Relaxed crystal structures

Li2PtO3 (Fddd), no spin, relaxed in r2SCAN:
{"group": "Fddd", "origin": 2, "cell": {"a": 5.889, "b": 8.444, "c": 17.957}, "sites": [["Li", "16g", 0.125, 0.125, 0.0437], ["Li", "16g", 0.125, 0.125, 0.3738], ["Pt", "16g", 0.125, 0.125, 0.5417], ["O", "16e", 0.3908, 0.125, 0.125], ["O", "32h", 0.1168, 0.3652, 0.7117]]}

Sr2LuIrO6 (P21/c), relaxed in r2SCAN:
{"group": "P2_1/c", "cell": {"a": 5.744, "b": 5.744, "c": 9.919, "beta": 125.1}, "sites": [["Sr", "4e", 0.2566, 0.0278, 0.7511], ["Lu", "2a", 0, 0, 0], ["Ir", "2d", 0.5, 0, 0.5], ["O", "4e", 0.1993, 0.0107, 0.2626], ["O", "4e", 0.2641, 0.7068, 0.0327], ["O", "4e", 0.3287, 0.2301, 0.0338]]}
